Relaxed structures from a DFT study of Te on Se's site in free-standing monolayer PdSe2 (pentagonal)

They can include metastable forms and reference structures, such as a clean host or a free molecule. Learned potentials proposed many of the starting structures, and made any amorphous part.

A slab (Pd24Se47Te, charge +2), relaxed in r2SCAN+rVV10:
72
Lattice="16.9274 11.692 0 -16.9274 11.692 0 0 0 18" pbc="T T F"
Se -1.232 1.418 8.128
Se -2.844 4.33 8.119
Se 2.809 4.314 8.092
Se -6.871 7.243 8.133
Se -1.232 7.243 8.088
Se 4.427 7.244 8.069
Se 10.066 7.242 8.086
Se -8.492 10.165 8.145
Se -2.85 10.162 8.102
Se 2.807 10.168 8.059
Se 8.446 10.171 8.089
Se -12.491 13.082 8.145
Se -6.863 13.082 8.107
Se -1.227 13.075 8.08
Se 4.424 13.098 8.099
Se 10.064 13.093 8.116
Se -8.482 16.011 8.093
Se -2.843 15.998 8.099
Se 2.803 16.013 8.123
Se 8.439 16.017 8.132
Se -1.214 18.896 8.111
Se 14.116 10.16 8.162
Se 4.409 18.949 8.198
Se -14.146 10.172 8.273
Pd 2.206 6.555 8.824
Pd 7.845 6.552 8.842
Pd -0.621 9.471 8.834
Pd 5.023 9.472 8.829
Pd 2.202 12.391 8.835
Pd 5.032 3.63 8.862
Pd -0.622 3.654 8.872
Pd -9.086 6.549 8.906
Pd -3.446 6.554 8.875
Pd -6.266 9.473 8.886
Pd 10.662 9.47 8.855
Pd -9.077 12.399 8.895
Pd -3.444 12.39 8.858
Pd 7.844 12.394 8.863
Pd 13.473 12.397 8.879
Pd -6.265 15.315 8.855
Pd -0.624 15.296 8.857
Pd 5.021 15.317 8.886
Pd 10.66 15.322 8.882
Pd -3.444 18.223 8.854
Pd 2.194 18.223 8.929
Pd -11.908 9.477 8.966
Pd -14.692 12.419 9.014
Pd -0.632 21.103 8.988
Se -4.049 2.935 9.629
Se -5.661 5.858 9.645
Se -0.012 5.88 9.608
Se 5.623 5.865 9.595
Se -4.042 8.783 9.63
Se 1.607 8.783 9.578
Se 7.24 8.781 9.599
Se -5.661 11.705 9.633
Se -0.018 11.694 9.593
Se 5.62 11.695 9.602
Se 11.259 11.696 9.632
Se -9.674 14.641 9.63
Se -4.046 14.617 9.614
Se 1.596 14.607 9.619
Se 7.241 14.618 9.638
Se -5.669 17.546 9.61
Se -0.036 17.511 9.643
Se -4.057 20.449 9.621
Se 1.61 2.984 9.662
Se -9.675 8.779 9.677
Se -11.288 11.718 9.677
Se 5.628 17.536 9.673
Se 1.591 20.423 9.759
Te 16.849 11.726 9.941

A slab (Pd24Se47Te, charge +1, net moment 1 μB), relaxed in r2SCAN+rVV10:
72
Lattice="16.9274 11.692 0 -16.9274 11.692 0 0 0 18" pbc="T T F"
Se -1.237 1.419 8.117
Se -2.842 4.333 8.113
Se 2.814 4.316 8.086
Se -6.869 7.244 8.116
Se -1.233 7.243 8.092
Se 4.424 7.245 8.079
Se 10.065 7.242 8.082
Se -8.486 10.167 8.124
Se -2.843 10.161 8.107
Se 2.809 10.165 8.07
Se 8.448 10.17 8.085
Se -12.493 13.082 8.135
Se -6.862 13.085 8.097
Se -1.226 13.072 8.088
Se 4.42 13.095 8.101
Se 10.063 13.093 8.106
Se -8.478 16.012 8.088
Se -2.838 15.996 8.103
Se 2.804 16.01 8.122
Se 8.444 16.016 8.114
Se -1.215 18.894 8.11
Se 14.117 10.159 8.154
Se 4.403 18.948 8.187
Se -14.146 10.172 8.26
Pd 2.207 6.553 8.832
Pd 7.847 6.552 8.843
Pd -0.619 9.47 8.845
Pd 5.025 9.472 8.838
Pd 10.663 9.471 8.848
Pd 2.203 12.389 8.846
Pd 5.035 3.63 8.856
Pd -0.623 3.655 8.866
Pd -9.084 6.549 8.886
Pd -3.446 6.554 8.874
Pd -6.266 9.473 8.874
Pd -9.074 12.399 8.881
Pd -3.443 12.389 8.861
Pd 7.846 12.394 8.858
Pd 13.472 12.397 8.87
Pd -6.264 15.315 8.854
Pd -0.622 15.295 8.864
Pd 5.022 15.316 8.878
Pd 10.661 15.323 8.872
Pd -3.444 18.222 8.853
Pd 2.192 18.222 8.927
Pd -11.907 9.476 8.95
Pd -14.694 12.42 9.006
Pd -0.634 21.103 8.98
Se -4.051 2.935 9.621
Se -5.663 5.86 9.637
Se -0.011 5.875 9.614
Se 5.63 5.861 9.597
Se -4.047 8.781 9.63
Se 1.605 8.78 9.592
Se 7.242 8.781 9.603
Se -5.661 11.705 9.627
Se -0.014 11.693 9.607
Se 5.627 11.696 9.605
Se 11.261 11.698 9.626
Se -9.674 14.638 9.624
Se -4.05 14.616 9.616
Se 1.597 14.606 9.626
Se 7.242 14.621 9.629
Se -5.666 17.547 9.611
Se -0.034 17.511 9.647
Se -4.059 20.449 9.615
Se 1.609 2.984 9.656
Se -9.675 8.779 9.657
Se -11.283 11.715 9.664
Se 5.634 17.535 9.657
Se 1.587 20.425 9.751
Te 16.847 11.727 9.93

A slab (Pd24Se47Te), relaxed in r2SCAN+rVV10:
72
Lattice="16.9274 11.692 0 -16.9274 11.692 0 0 0 18" pbc="T T F"
Se -1.236 1.421 8.121
Se -2.838 4.332 8.113
Se 2.814 4.319 8.089
Se -6.872 7.242 8.111
Se -1.234 7.246 8.094
Se 4.423 7.244 8.07
Se 10.062 7.239 8.076
Se -8.484 10.163 8.116
Se -2.842 10.162 8.099
Se 2.81 10.168 8.071
Se 8.451 10.168 8.077
Se 14.119 10.156 8.149
Se -12.496 13.08 8.122
Se -6.866 13.083 8.089
Se -1.228 13.077 8.086
Se 4.418 13.094 8.091
Se 10.061 13.092 8.1
Se -8.477 16.009 8.08
Se -2.836 15.997 8.094
Se 2.805 16.014 8.119
Se 8.447 16.014 8.108
Se -1.217 18.899 8.11
Se 4.402 18.947 8.176
Se -14.142 10.175 8.263
Pd 7.847 6.55 8.836
Pd 2.208 6.555 8.833
Pd -0.62 9.472 8.847
Pd 5.025 9.472 8.833
Pd 10.664 9.468 8.841
Pd 2.203 12.391 8.845
Pd 7.844 12.393 8.849
Pd -6.264 15.314 8.846
Pd 5.033 3.629 8.851
Pd -0.622 3.654 8.872
Pd -9.085 6.547 8.879
Pd -3.446 6.554 8.873
Pd -11.907 9.475 8.945
Pd -6.265 9.472 8.867
Pd -9.076 12.396 8.87
Pd -3.443 12.39 8.855
Pd 13.474 12.396 8.87
Pd -0.622 15.298 8.862
Pd 5.022 15.316 8.871
Pd 10.662 15.321 8.868
Pd -3.444 18.223 8.85
Pd 2.194 18.224 8.926
Pd -14.688 12.421 9.011
Pd -0.631 21.105 8.985
Se -4.053 2.934 9.625
Se -5.661 5.857 9.633
Se -0.007 5.878 9.616
Se 5.631 5.861 9.598
Se -4.049 8.784 9.63
Se 1.602 8.782 9.593
Se 7.24 8.778 9.595
Se -5.659 11.703 9.619
Se -0.012 11.696 9.606
Se 5.628 11.697 9.603
Se 11.263 11.693 9.619
Se -9.679 14.633 9.616
Se -4.051 14.618 9.616
Se 1.594 14.609 9.623
Se 7.239 14.617 9.622
Se -5.663 17.543 9.604
Se -0.031 17.515 9.648
Se -4.061 20.45 9.62
Se 1.608 2.985 9.661
Se -9.677 8.776 9.651
Se -11.282 11.717 9.662
Se 5.636 17.536 9.655
Se 1.589 20.424 9.755
Te 16.857 11.728 9.93

A slab (Pd24Se47Te), relaxed in HSE06:
72
Lattice="17.0428 11.6918 0 -17.0428 11.6918 0 0 0 17" pbc="T T F"
Se -1.262 1.421 7.65
Se -2.85 4.33 7.637
Se 2.843 4.317 7.615
Se -6.931 7.241 7.64
Se -1.253 7.244 7.621
Se 4.442 7.241 7.595
Se 10.122 7.238 7.604
Se -8.532 10.16 7.646
Se -2.851 10.16 7.625
Se 2.838 10.165 7.596
Se 8.519 10.166 7.603
Se -12.586 13.079 7.646
Se -6.922 13.08 7.617
Se -1.247 13.075 7.613
Se 4.438 13.092 7.618
Se 10.118 13.09 7.627
Se -8.523 16.007 7.606
Se -2.845 15.995 7.624
Se 2.835 16.011 7.647
Se 8.512 16.012 7.637
Se -1.238 18.895 7.638
Se 14.223 10.156 7.681
Se 4.425 18.943 7.704
Se -14.225 10.171 7.783
Pd 2.222 6.555 8.338
Pd 7.9 6.551 8.338
Pd 5.058 9.472 8.334
Pd 10.735 9.469 8.348
Pd 2.218 12.391 8.349
Pd 5.069 3.63 8.354
Pd -0.629 3.655 8.375
Pd -9.148 6.548 8.388
Pd -3.47 6.556 8.376
Pd -11.987 9.476 8.449
Pd -6.308 9.473 8.374
Pd -0.625 9.473 8.35
Pd -9.137 12.397 8.376
Pd -3.467 12.39 8.361
Pd 7.897 12.394 8.353
Pd 13.561 12.399 8.375
Pd -6.306 15.314 8.35
Pd -0.626 15.298 8.368
Pd 5.056 15.317 8.378
Pd 10.733 15.322 8.371
Pd -3.468 18.223 8.358
Pd 2.21 18.225 8.43
Pd -14.785 12.421 8.506
Pd -0.636 21.103 8.486
Se -4.092 2.94 9.105
Se 1.607 2.985 9.138
Se -5.69 5.861 9.114
Se 0.002 5.881 9.098
Se 5.68 5.866 9.078
Se -9.754 8.78 9.137
Se -4.086 8.787 9.112
Se 1.603 8.785 9.074
Se 7.278 8.782 9.074
Se -11.349 11.72 9.143
Se -5.687 11.707 9.102
Se -0.002 11.7 9.088
Se 5.676 11.7 9.084
Se 11.347 11.698 9.104
Se -9.755 14.637 9.097
Se -4.089 14.621 9.099
Se 1.596 14.612 9.106
Se 7.277 14.62 9.106
Se -5.694 17.546 9.088
Se -0.019 17.518 9.131
Se 5.683 17.54 9.142
Se -4.1 20.453 9.105
Se 1.591 20.431 9.231
Te -0.053 0.036 9.405

A slab (Pd24Se47Te, charge -1, net moment 1 μB), relaxed in r2SCAN+rVV10:
72
Lattice="16.9274 11.692 0 -16.9274 11.692 0 0 0 18" pbc="T T F"
Se 4.427 7.241 8.041
Se -1.239 1.415 8.143
Se -2.846 4.335 8.141
Se 2.815 4.32 8.106
Se -6.869 7.25 8.115
Se 10.075 7.239 8.103
Se -1.236 7.255 8.112
Se -8.475 10.16 8.12
Se 2.798 10.17 8.087
Se 8.462 10.16 8.071
Se -12.496 13.072 8.102
Se -6.853 13.082 8.12
Se 4.412 13.088 8.089
Se 10.068 13.085 8.095
Se -8.46 16.002 8.099
Se 8.454 16.009 8.102
Se -2.851 10.172 8.159
Se 14.109 10.156 8.189
Se -1.233 13.081 8.15
Se -2.844 16 8.188
Se 2.799 16.01 8.167
Se -1.22 18.896 8.166
Se 4.4 18.939 8.168
Se -14.146 10.172 8.285
Pd 5.034 3.616 8.843
Pd 7.852 6.545 8.833
Pd 2.213 6.558 8.832
Pd 5.017 9.467 8.822
Pd 7.847 12.389 8.833
Pd -0.628 3.652 8.883
Pd -9.081 6.544 8.87
Pd -3.452 6.564 8.894
Pd -11.91 9.469 8.943
Pd -6.265 9.474 8.895
Pd -0.627 9.474 8.888
Pd 10.664 9.471 8.87
Pd -9.073 12.395 8.87
Pd -3.455 12.396 8.924
Pd 2.2 12.386 8.871
Pd 13.461 12.401 8.895
Pd -6.257 15.313 8.894
Pd -0.626 15.298 8.933
Pd 5.022 15.304 8.876
Pd 10.666 15.317 8.868
Pd -3.452 18.234 8.92
Pd -14.688 12.414 9.014
Pd 2.195 18.224 8.958
Pd -0.64 21.107 9.027
Se -5.666 5.853 9.629
Se -0.001 5.878 9.615
Se 5.63 5.859 9.568
Se 1.603 8.781 9.606
Se 7.242 8.774 9.583
Se -11.284 11.714 9.643
Se 5.632 11.694 9.588
Se 11.251 11.699 9.634
Se -9.673 14.627 9.623
Se 7.252 14.61 9.614
Se -5.672 17.546 9.648
Se 5.639 17.533 9.64
Se -4.052 2.938 9.657
Se 1.599 2.976 9.664
Se -9.669 8.772 9.651
Se -4.054 8.781 9.679
Se -5.672 11.698 9.66
Se -0.008 11.696 9.656
Se -4.055 14.618 9.709
Se 1.595 14.6 9.665
Se -0.027 17.522 9.703
Se -4.063 20.463 9.68
Se 1.587 20.429 9.777
Te -0.066 0.049 9.959

A slab (Pd24Se47Te, charge -1, net moment 1 μB), relaxed in r2SCAN+rVV10:
72
Lattice="16.9274 11.692 0 -16.9274 11.692 0 0 0 18" pbc="T T F"
Se 4.425 7.235 8.014
Se 10.073 7.238 8.048
Se 8.462 10.164 8.021
Se -2.842 4.336 8.144
Se 2.816 4.315 8.122
Se -6.872 7.253 8.134
Se -1.235 7.251 8.116
Se 2.797 10.172 8.057
Se -12.495 13.067 8.138
Se -6.856 13.071 8.119
Se -1.235 13.079 8.126
Se 4.414 13.096 8.061
Se 10.068 13.092 8.064
Se -8.463 15.994 8.077
Se 8.452 16.018 8.104
Se -1.229 1.414 8.16
Se -8.479 10.155 8.152
Se -2.853 10.166 8.159
Se 14.119 10.157 8.176
Se -2.84 16.002 8.158
Se 2.805 16.021 8.16
Se -1.212 18.901 8.158
Se 4.404 18.947 8.197
Se -14.143 10.173 8.324
Pd 7.854 6.546 8.792
Pd 2.216 6.56 8.826
Pd 5.018 9.466 8.783
Pd 10.663 9.47 8.819
Pd 2.203 12.388 8.841
Pd 7.847 12.39 8.798
Pd 5.038 3.617 8.854
Pd -0.627 3.655 8.898
Pd -9.082 6.545 8.894
Pd -3.449 6.563 8.902
Pd -6.263 9.474 8.916
Pd -0.624 9.474 8.879
Pd -9.072 12.394 8.892
Pd -3.453 12.396 8.914
Pd 13.462 12.398 8.881
Pd -6.257 15.31 8.866
Pd -0.625 15.297 8.907
Pd 5.024 15.304 8.87
Pd 10.665 15.317 8.858
Pd -3.449 18.237 8.887
Pd -11.907 9.471 8.984
Pd -14.69 12.415 9.049
Pd 2.196 18.228 8.971
Pd -0.641 21.106 9.042
Se 5.636 5.869 9.549
Se 7.247 8.778 9.536
Se -4.055 2.932 9.648
Se -5.663 5.847 9.634
Se 0.005 5.883 9.624
Se 1.61 8.789 9.587
Se -0.003 11.699 9.631
Se 5.633 11.691 9.552
Se 11.245 11.694 9.596
Se -9.666 14.635 9.625
Se 1.595 14.599 9.643
Se 7.252 14.603 9.603
Se -5.675 17.548 9.599
Se -4.071 20.461 9.647
Se 1.598 2.981 9.687
Se -9.667 8.769 9.69
Se -4.048 8.78 9.689
Se -11.278 11.718 9.682
Se -5.667 11.703 9.667
Se -4.053 14.624 9.683
Se -0.03 17.515 9.691
Se 5.639 17.526 9.659
Se 1.582 20.427 9.806
Te 16.858 11.737 9.986

A slab (Pd24Se47Te, charge -2), relaxed in r2SCAN+rVV10:
72
Lattice="16.9274 11.692 0 -16.9274 11.692 0 0 0 18" pbc="T T F"
Se 2.983 4.404 7.667
Se 4.472 7.264 7.828
Se 2.794 10.187 7.908
Se -2.779 4.307 8.04
Se -6.884 7.26 8.027
Se 8.474 10.169 8.022
Se 4.409 13.125 7.987
Se 10.081 13.079 8.043
Se 8.443 16.033 8.003
Se -1.177 7.188 8.098
Se 10.099 7.23 8.104
Se -8.495 10.191 8.078
Se -2.824 10.152 8.095
Se -6.879 13.101 8.124
Se -1.235 13.078 8.135
Se -8.476 15.993 8.125
Se 2.766 16.038 8.124
Se -12.732 13.194 8.226
Se -2.834 16.001 8.235
Se 4.333 18.983 8.184
Se -1.209 1.31 8.347
Se 14.154 10.172 8.329
Se -1.237 18.887 8.278
Se -14.211 10.214 8.419
Pd 2.283 6.548 8.575
Pd 5.017 9.488 8.659
Pd 5.022 3.692 8.795
Pd -3.413 6.527 8.813
Pd -9.096 6.565 8.793
Pd 7.852 6.558 8.783
Pd -0.595 9.439 8.808
Pd -6.272 9.47 8.819
Pd -9.115 12.418 8.843
Pd 2.215 12.39 8.762
Pd 7.844 12.405 8.75
Pd 5.007 15.337 8.79
Pd 10.656 15.324 8.771
Pd -11.944 9.503 8.935
Pd 10.656 9.468 8.873
Pd -3.445 12.368 8.891
Pd -6.271 15.31 8.92
Pd -0.63 3.579 8.956
Pd 13.448 12.394 8.983
Pd -0.616 15.279 8.96
Pd -3.464 18.211 8.999
Pd 2.17 18.225 9.011
Pd -0.639 21.105 9.206
Pd -14.775 12.395 9.339
Se 1.653 8.74 9.435
Se 0.178 5.782 9.521
Se -5.654 5.852 9.518
Se 5.595 5.933 9.461
Se 7.194 8.78 9.487
Se 5.622 11.714 9.48
Se 7.23 14.627 9.504
Se -4.062 2.979 9.574
Se -4.053 8.748 9.576
Se -9.696 8.789 9.585
Se -5.67 11.677 9.618
Se 0.035 11.65 9.57
Se 11.21 11.709 9.646
Se -11.339 11.766 9.593
Se -9.738 14.635 9.643
Se 1.622 14.581 9.63
Se 5.634 17.549 9.587
Se -4.069 14.58 9.703
Se -5.704 17.539 9.697
Se -4.1 20.447 9.735
Se -0.032 17.484 9.777
Se 1.602 20.408 9.918
Se 1.218 2.749 10.333
Te 16.823 11.724 10.29

A slab (Pd24Se47Te), relaxed in rev-vdW-DF2:
72
Lattice="17.0348 11.7633 0 -17.0348 11.7633 0 0 0 18" pbc="T T F"
Se -1.248 1.434 8.111
Se 2.835 4.349 8.079
Se -2.853 4.362 8.102
Se -6.92 7.291 8.101
Se -1.246 7.295 8.084
Se 4.446 7.292 8.059
Se 10.122 7.288 8.066
Se -8.535 10.229 8.105
Se -2.856 10.228 8.088
Se 2.831 10.234 8.06
Se 8.508 10.234 8.067
Se 14.212 10.223 8.139
Se -12.579 13.164 8.112
Se -6.914 13.167 8.078
Se -1.24 13.161 8.075
Se 4.442 13.178 8.081
Se 10.121 13.176 8.09
Se -8.527 16.111 8.07
Se -2.85 16.099 8.084
Se 2.826 16.116 8.109
Se 8.504 16.116 8.097
Se -1.229 19.019 8.099
Se 4.426 19.067 8.165
Se -14.229 10.241 8.253
Pd 2.221 6.596 8.834
Pd 7.896 6.591 8.836
Pd -0.625 9.531 8.847
Pd 5.056 9.531 8.833
Pd 10.731 9.526 8.841
Pd 2.217 12.468 8.845
Pd 7.893 12.47 8.849
Pd -6.304 15.408 8.846
Pd -0.626 3.677 8.872
Pd 5.064 3.652 8.851
Pd -9.143 6.588 8.879
Pd -3.469 6.595 8.873
Pd -11.983 9.534 8.945
Pd -6.305 9.531 8.867
Pd -9.134 12.473 8.87
Pd -3.466 12.466 8.856
Pd 13.559 12.473 8.87
Pd -0.627 15.392 8.862
Pd 5.053 15.411 8.871
Pd 10.729 15.415 8.868
Pd -3.466 18.335 8.85
Pd 2.207 18.336 8.926
Pd -14.782 12.497 9.011
Pd -0.636 21.235 8.985
Se -4.083 2.95 9.636
Se -5.694 5.891 9.643
Se -0.004 5.911 9.626
Se 5.67 5.895 9.608
Se -4.079 8.835 9.64
Se 1.608 8.834 9.603
Se 7.282 8.83 9.605
Se -5.692 11.772 9.629
Se -0.009 11.765 9.617
Se 5.667 11.766 9.614
Se 11.338 11.762 9.63
Se -9.745 14.72 9.626
Se -4.081 14.705 9.626
Se 1.6 14.696 9.634
Se 7.28 14.704 9.633
Se -5.696 17.647 9.615
Se -4.091 20.573 9.631
Se 1.614 3.001 9.672
Se -9.743 8.827 9.662
Se -11.351 11.786 9.673
Se -0.028 17.619 9.658
Se 5.675 17.641 9.666
Se 1.595 20.547 9.766
Te 16.967 11.797 9.941
